Relaxed structures from a DFT study of Mg on C's site next to O on C's site in C (Fd-3m)

They can include metastable forms, forms that only their symmetry keeps from distorting, and reference structures, such as a clean host or a free molecule. Many lattices were held, and may come from another functional. Learned potentials proposed many of the starting structures, and made any amorphous part.

A supercell with the defect (214 C, 1 Mg and 1 O atoms, charge -2), relaxed in r2SCAN:
216
Lattice="0 0 10.6793 0 -10.6793 0 10.6793 0 0" pbc="T T T"
C 4.002 -10.232 0.446
C 2.256 -8.413 0.439
C 0.447 -6.668 0.446
C 4.016 -6.664 0.447
C 2.232 -4.9 0.447
C 5.774 -4.898 0.446
C 9.34 -4.908 0.448
C 7.532 -3.156 0.443
C 4.001 -3.111 0.444
C 2.207 -1.327 0.432
C 5.785 -1.333 0.443
C 7.546 -10.205 0.462
C 0.53 -10.047 0.526
C 5.779 -8.453 0.451
C 9.308 -8.401 0.486
C 7.555 -6.664 0.454
C 0.452 -3.157 0.451
C 9.311 -1.53 0.459
C 3.118 -9.334 1.334
C 4.896 -7.563 1.34
C 1.342 -7.545 1.341
C 3.121 -5.782 1.338
C 6.667 -5.782 1.34
C 10.234 -5.784 1.343
C 1.34 -4.02 1.34
C 4.891 -4.001 1.336
C 8.443 -4.025 1.342
C 3.104 -2.217 1.331
C 6.67 -2.231 1.33
C 1.31 -0.397 1.309
C 4.891 -0.444 1.337
C 8.483 -0.444 1.303
C 6.652 -9.353 1.366
C 10.258 -9.287 1.355
C 8.456 -7.524 1.371
C 10.225 -2.293 1.371
C 2.227 -10.233 2.227
C 5.771 -10.231 2.241
C 9.364 -10.224 2.209
C 4.007 -8.453 2.229
C 7.562 -8.449 2.238
C 2.23 -6.666 2.229
C 5.784 -6.676 2.229
C 0.448 -4.9 2.231
C 4.006 -4.89 2.227
C 7.558 -4.9 2.233
C 2.222 -3.112 2.222
C 5.781 -3.113 2.226
C 9.341 -3.149 2.248
C 0.432 -1.328 2.205
C 3.999 -1.331 2.223
C 7.577 -1.34 2.21
C 0.439 -8.413 2.255
C 9.34 -6.652 2.251
C 1.335 -9.334 3.118
C 4.891 -9.346 3.125
C 8.46 -9.344 3.112
C 3.117 -7.563 3.116
C 6.674 -7.564 3.123
C 10.239 -7.54 3.138
C 1.339 -5.782 3.12
C 4.895 -5.784 3.117
C 8.453 -5.777 3.129
C 3.115 -4 3.114
C 6.671 -4.004 3.116
C 10.233 -4.017 3.126
C 1.331 -2.217 3.103
C 4.892 -2.222 3.113
C 8.455 -2.23 3.116
C 3.117 -0.437 3.117
C 6.679 -0.445 3.111
C 10.234 -0.441 3.105
C 0.447 -10.232 4.002
C 4.007 -10.233 4.006
C 7.57 -10.235 4.003
C 2.23 -8.453 4.006
C 5.787 -8.455 4.011
C 9.349 -8.452 4.008
C 0.448 -6.664 4.015
C 4.007 -6.674 4.006
C 7.564 -6.676 4.011
C 2.227 -4.89 4.005
C 5.784 -4.895 4.006
C 9.344 -4.895 4.01
C 0.445 -3.111 4
C 4.004 -3.112 4.004
C 7.561 -3.116 4.004
C 2.223 -1.331 3.999
C 5.786 -1.336 4.002
C 9.345 -1.333 4
C 3.125 -9.345 4.89
C 6.678 -9.347 4.898
C 10.238 -9.345 4.895
C 1.34 -7.563 4.895
C 4.899 -7.566 4.898
C 8.457 -7.567 4.897
C 3.117 -5.784 4.894
C 6.675 -5.787 4.897
C 10.236 -5.777 4.891
C 1.336 -4 4.89
C 4.894 -4.004 4.894
C 8.454 -4.01 4.89
C 3.113 -2.222 4.892
C 6.673 -2.226 4.893
C 10.234 -2.225 4.89
C 1.337 -0.443 4.89
C 4.894 -0.443 4.893
C 8.456 -0.446 4.894
C 2.242 -10.231 5.77
C 5.783 -10.24 5.782
C 9.348 -10.237 5.79
C 0.452 -8.453 5.778
C 4.012 -8.455 5.786
C 7.572 -8.463 5.793
C 2.23 -6.676 5.783
C 5.789 -6.679 5.788
C 9.35 -6.663 5.769
C 0.447 -4.898 5.773
C 4.007 -4.895 5.783
C 7.563 -4.898 5.783
C 2.226 -3.113 5.78
C 5.784 -3.116 5.783
C 9.341 -3.128 5.769
C 0.443 -1.332 5.784
C 4.002 -1.336 5.786
C 7.565 -1.34 5.781
C 10.231 -7.538 6.647
C 1.367 -9.353 6.651
C 8.467 -9.351 6.687
C 4.898 -9.347 6.677
C 3.124 -7.564 6.673
C 6.68 -7.573 6.679
C 1.341 -5.782 6.666
C 4.898 -5.787 6.674
C 8.454 -5.791 6.668
C 3.116 -4.004 6.671
C 6.672 -4.01 6.672
C 10.234 -4.026 6.653
C 1.33 -2.231 6.67
C 4.893 -2.226 6.673
C 8.459 -2.248 6.655
C 3.111 -0.444 6.679
C 6.669 -0.442 6.668
C 10.233 -0.445 6.679
C 0.463 -10.205 7.546
C 9.374 -8.431 7.546
C 0.444 -3.156 7.532
C 7.578 -10.263 7.577
C 4.004 -10.235 7.569
C 5.794 -8.463 7.572
C 2.239 -8.449 7.561
C 0.455 -6.663 7.554
C 4.012 -6.676 7.563
C 7.568 -6.682 7.567
C 2.234 -4.899 7.557
C 5.784 -4.898 7.562
C 9.342 -4.91 7.554
C 4.005 -3.116 7.561
C 7.56 -3.128 7.559
C 9.327 -1.36 7.554
C 2.211 -1.34 7.577
C 5.782 -1.34 7.564
C 10.387 -9.184 8.302
C 10.236 -5.789 8.448
C 1.342 -4.025 8.443
C 8.444 -4.033 8.444
C 10.231 -2.308 8.402
C 8.402 -0.538 8.402
C 6.687 -9.351 8.466
C 3.113 -9.344 8.459
C 4.898 -7.567 8.456
C 8.46 -7.568 8.459
C 1.372 -7.523 8.455
C 3.13 -5.777 8.452
C 6.669 -5.792 8.453
C 4.89 -4.01 8.454
C 3.116 -2.23 8.455
C 6.655 -2.248 8.459
C 1.303 -0.443 8.483
C 4.895 -0.447 8.456
C 5.791 -10.237 9.347
C 4.01 -8.452 9.348
C 0.488 -8.4 9.307
C 2.253 -6.652 9.34
C 5.77 -6.664 9.349
C 9.344 -6.675 9.343
C 0.449 -4.908 9.339
C 4.011 -4.895 9.343
C 7.555 -4.91 9.342
C 9.329 -3.169 9.328
C 2.248 -3.149 9.341
C 5.77 -3.128 9.341
C 0.459 -1.529 9.311
C 7.554 -1.361 9.327
C 4.001 -1.333 9.345
C 2.211 -10.224 9.363
C 7.547 -8.432 9.374
Mg 9.641 -10.222 9.638
C 4.895 -9.345 10.237
C 3.139 -7.54 10.238
C 6.648 -7.538 10.231
C 10.233 -7.549 10.232
C 1.344 -5.784 10.234
C 4.892 -5.777 10.235
C 8.448 -5.789 10.236
C 3.127 -4.017 10.232
C 6.654 -4.026 10.234
C 10.232 -4.033 10.232
C 1.371 -2.293 10.226
C 8.402 -2.309 10.23
C 4.89 -2.225 10.234
O 10.22 -1.05 10.222
C 3.106 -0.441 10.234
C 6.679 -0.446 10.233
C 1.357 -9.286 10.257
C 8.303 -9.185 10.386
